Relaxed structures from a DFT study of interstitial C at the asymmetric 40.5° grain boundary (5 -14 3)/(-5 -13 6) (Σ23) in bcc Mo

They can include metastable forms and reference structures, such as a clean host or a free molecule. Learned potentials proposed many of the starting structures, and made any amorphous part.

The clean boundary (Mo286), relaxed in r2SCAN:
286
Lattice="10.4499 0 -0.0024 0.95 14.4074 0.0031 0.9764 4.0787 30.1738" pbc="T T T"
Mo 0.706 4.615 0.067
Mo 5.931 4.615 0.067
Mo 2.142 13.808 0.333
Mo 7.367 13.808 0.333
Mo 2.612 8.611 0.535
Mo 7.837 8.611 0.535
Mo 3.087 3.419 0.697
Mo 8.312 3.419 0.697
Mo 4.512 12.613 0.959
Mo 9.737 12.613 0.959
Mo 4.989 7.424 1.156
Mo 10.214 7.424 1.156
Mo 0.236 2.234 1.32
Mo 5.461 2.234 1.32
Mo 1.662 11.42 1.598
Mo 6.887 11.42 1.598
Mo 2.136 6.238 1.76
Mo 7.361 6.238 1.76
Mo 2.62 1.029 1.953
Mo 7.845 1.029 1.953
Mo 4.032 10.236 2.22
Mo 9.257 10.236 2.22
Mo 4.513 5.057 2.377
Mo 9.738 5.057 2.377
Mo 5.937 14.245 2.582
Mo 11.162 14.245 2.582
Mo 1.19 9.049 2.856
Mo 6.415 9.049 2.856
Mo 1.657 3.863 2.958
Mo 6.882 3.863 2.958
Mo 3.098 13.041 3.265
Mo 8.323 13.041 3.265
Mo 3.551 7.87 3.439
Mo 8.776 7.87 3.44
Mo 4.048 2.667 3.583
Mo 9.273 2.667 3.583
Mo 5.436 11.861 3.873
Mo 10.661 11.861 3.873
Mo 0.725 6.668 4.058
Mo 5.95 6.668 4.058
Mo 1.204 1.476 4.203
Mo 6.429 1.476 4.203
Mo 2.61 10.676 4.518
Mo 7.835 10.676 4.518
Mo 3.066 5.481 4.658
Mo 8.291 5.481 4.658
Mo 4.546 14.671 4.857
Mo 9.771 14.671 4.857
Mo 4.975 9.51 5.127
Mo 10.2 9.51 5.127
Mo 5.469 4.286 5.273
Mo 10.694 4.286 5.273
Mo 1.664 13.496 5.449
Mo 6.889 13.496 5.449
Mo 2.621 3.12 5.766
Mo 7.846 3.12 5.765
Mo 2.118 8.282 5.807
Mo 7.343 8.282 5.807
Mo 4.533 7.099 6.207
Mo 9.758 7.099 6.207
Mo 3.97 12.381 6.371
Mo 9.195 12.381 6.37
Mo 4.971 1.894 6.46
Mo 10.196 1.894 6.46
Mo 1.044 11.134 6.736
Mo 6.269 11.134 6.736
Mo 1.593 5.919 7.115
Mo 6.817 5.918 7.116
Mo 3.183 15.236 7.112
Mo 8.408 15.235 7.111
Mo 3.574 9.868 7.375
Mo 8.799 9.868 7.375
Mo 3.898 4.588 7.54
Mo 9.123 4.588 7.54
Mo 6.004 13.966 7.78
Mo 11.229 13.965 7.78
Mo 1.425 3.219 8.012
Mo 6.65 3.217 8.012
Mo 6.005 9.016 8.259
Mo 11.23 9.016 8.259
Mo 4.208 6.963 8.644
Mo 9.432 6.963 8.644
Mo 2.266 11.7 8.921
Mo 7.491 11.7 8.921
Mo 4.03 1.989 9.175
Mo 9.255 1.989 9.175
Mo 3.562 13.943 9.193
Mo 8.787 13.943 9.193
Mo 5.41 4.457 9.679
Mo 10.634 4.457 9.679
Mo 1.599 6.67 9.804
Mo 6.824 6.671 9.805
Mo 3.099 8.923 9.923
Mo 8.324 8.923 9.923
Mo 4.638 11.195 9.88
Mo 9.863 11.195 9.88
Mo 1.186 1.514 10.369
Mo 6.411 1.514 10.37
Mo 5.987 13.551 10.367
Mo 11.212 13.551 10.367
Mo 2.622 3.815 10.674
Mo 7.847 3.815 10.674
Mo 3.991 6.128 11.074
Mo 9.216 6.128 11.074
Mo 5.457 8.449 11.154
Mo 10.682 8.449 11.154
Mo 1.703 10.712 11.294
Mo 6.928 10.712 11.294
Mo 3.129 13.057 11.57
Mo 8.354 13.057 11.57
Mo 4.527 15.414 11.714
Mo 9.753 15.414 11.714
Mo 4.989 3.288 12.007
Mo 10.214 3.287 12.007
Mo 1.189 5.632 12.265
Mo 6.414 5.632 12.265
Mo 2.615 7.944 12.437
Mo 7.84 7.944 12.438
Mo 4.069 10.258 12.556
Mo 9.294 10.258 12.556
Mo 5.485 12.556 12.746
Mo 10.71 12.555 12.746
Mo 1.688 14.903 12.974
Mo 6.913 14.903 12.974
Mo 2.137 2.791 13.181
Mo 7.362 2.791 13.181
Mo 3.56 5.102 13.473
Mo 8.785 5.102 13.473
Mo 4.985 7.441 13.672
Mo 10.21 7.441 13.672
Mo 1.201 9.749 13.83
Mo 6.426 9.749 13.831
Mo 2.638 12.065 14.005
Mo 7.863 12.065 14.005
Mo 4.068 14.407 14.232
Mo 9.293 14.407 14.232
Mo 4.52 2.293 14.464
Mo 9.745 2.293 14.464
Mo 0.718 4.609 14.714
Mo 5.943 4.609 14.714
Mo 2.142 6.93 14.921
Mo 7.367 6.93 14.921
Mo 3.572 9.246 15.086
Mo 8.797 9.247 15.087
Mo 5.002 11.562 15.252
Mo 10.227 11.562 15.252
Mo 6.427 13.884 15.459
Mo 11.652 13.884 15.459
Mo 2.624 16.2 15.709
Mo 7.849 16.2 15.709
Mo 3.076 4.086 15.941
Mo 8.301 4.086 15.942
Mo 4.507 6.428 16.168
Mo 9.732 6.428 16.168
Mo 5.943 8.744 16.343
Mo 11.168 8.744 16.343
Mo 2.159 11.052 16.501
Mo 7.384 11.052 16.501
Mo 3.584 13.391 16.7
Mo 8.809 13.391 16.701
Mo 5.008 15.702 16.992
Mo 10.233 15.702 16.992
Mo 5.456 3.59 17.199
Mo 10.681 3.59 17.199
Mo 1.659 5.938 17.427
Mo 6.884 5.937 17.427
Mo 3.075 8.235 17.617
Mo 8.3 8.235 17.617
Mo 4.529 10.549 17.735
Mo 9.755 10.549 17.736
Mo 5.955 12.861 17.908
Mo 11.18 12.861 17.908
Mo 2.155 15.206 18.166
Mo 7.38 15.205 18.166
Mo 2.617 3.079 18.459
Mo 7.842 3.079 18.46
Mo 4.015 5.436 18.603
Mo 9.24 5.436 18.603
Mo 5.441 7.781 18.879
Mo 10.666 7.781 18.879
Mo 1.687 10.044 19.019
Mo 6.912 10.044 19.019
Mo 3.153 12.364 19.099
Mo 8.378 12.365 19.099
Mo 4.522 14.678 19.499
Mo 9.747 14.678 19.499
Mo 1.158 4.942 19.807
Mo 6.383 4.942 19.806
Mo 5.958 16.979 19.803
Mo 11.183 16.979 19.804
Mo 2.506 7.298 20.293
Mo 7.731 7.298 20.293
Mo 4.045 9.57 20.25
Mo 9.271 9.57 20.25
Mo 5.546 11.822 20.368
Mo 10.77 11.823 20.369
Mo 1.735 14.036 20.494
Mo 6.959 14.036 20.494
Mo 3.582 4.55 20.98
Mo 8.807 4.55 20.98
Mo 3.114 16.504 20.998
Mo 8.339 16.504 20.998
Mo 4.878 6.792 21.252
Mo 10.103 6.793 21.252
Mo 2.938 11.53 21.529
Mo 8.161 11.53 21.529
Mo 1.139 9.477 21.914
Mo 6.364 9.477 21.914
Mo 5.719 15.276 22.161
Mo 10.944 15.273 22.162
Mo 1.14 4.528 22.393
Mo 6.365 4.527 22.393
Mo 3.247 13.905 22.633
Mo 8.471 13.905 22.633
Mo 3.57 8.625 22.798
Mo 8.795 8.625 22.798
Mo 3.961 3.258 23.062
Mo 9.187 3.257 23.061
Mo 5.552 12.575 23.058
Mo 10.777 12.574 23.058
Mo 6.1 7.359 23.437
Mo 11.325 7.359 23.437
Mo 2.173 16.599 23.713
Mo 7.398 16.599 23.714
Mo 3.175 6.112 23.803
Mo 8.4 6.112 23.802
Mo 2.611 11.394 23.966
Mo 7.836 11.394 23.966
Mo 5.026 10.211 24.366
Mo 10.251 10.211 24.366
Mo 4.523 15.373 24.408
Mo 9.748 15.373 24.407
Mo 5.48 4.997 24.724
Mo 10.705 4.997 24.724
Mo 1.676 14.207 24.9
Mo 6.901 14.207 24.9
Mo 2.169 8.983 25.047
Mo 7.394 8.983 25.046
Mo 2.598 3.822 25.316
Mo 7.823 3.822 25.316
Mo 4.079 13.012 25.515
Mo 9.303 13.012 25.515
Mo 4.535 7.817 25.655
Mo 9.76 7.817 25.655
Mo 5.941 17.017 25.97
Mo 11.166 17.017 25.97
Mo 6.419 11.825 26.115
Mo 11.644 11.825 26.116
Mo 1.708 6.632 26.3
Mo 6.933 6.632 26.3
Mo 3.096 15.826 26.59
Mo 8.321 15.826 26.59
Mo 3.593 10.623 26.734
Mo 8.818 10.623 26.734
Mo 4.047 5.452 26.908
Mo 9.272 5.452 26.908
Mo 5.487 14.63 27.215
Mo 10.712 14.63 27.215
Mo 5.954 9.444 27.317
Mo 11.179 9.444 27.317
Mo 1.207 4.248 27.591
Mo 6.432 4.248 27.591
Mo 2.632 13.436 27.796
Mo 7.857 13.436 27.796
Mo 3.112 8.257 27.953
Mo 8.337 8.257 27.953
Mo 4.525 17.464 28.22
Mo 9.749 17.464 28.22
Mo 5.008 12.255 28.413
Mo 10.233 12.255 28.413
Mo 5.483 7.073 28.575
Mo 10.708 7.073 28.575
Mo 6.908 16.259 28.853
Mo 12.133 16.259 28.853
Mo 2.155 11.069 29.017
Mo 7.38 11.069 29.017
Mo 2.632 5.88 29.214
Mo 7.857 5.88 29.214
Mo 4.057 15.074 29.476
Mo 9.282 15.074 29.476
Mo 4.532 9.882 29.638
Mo 9.757 9.882 29.638
Mo 5.002 4.685 29.84
Mo 10.227 4.685 29.84
Mo 6.438 13.878 30.107
Mo 11.663 13.878 30.107
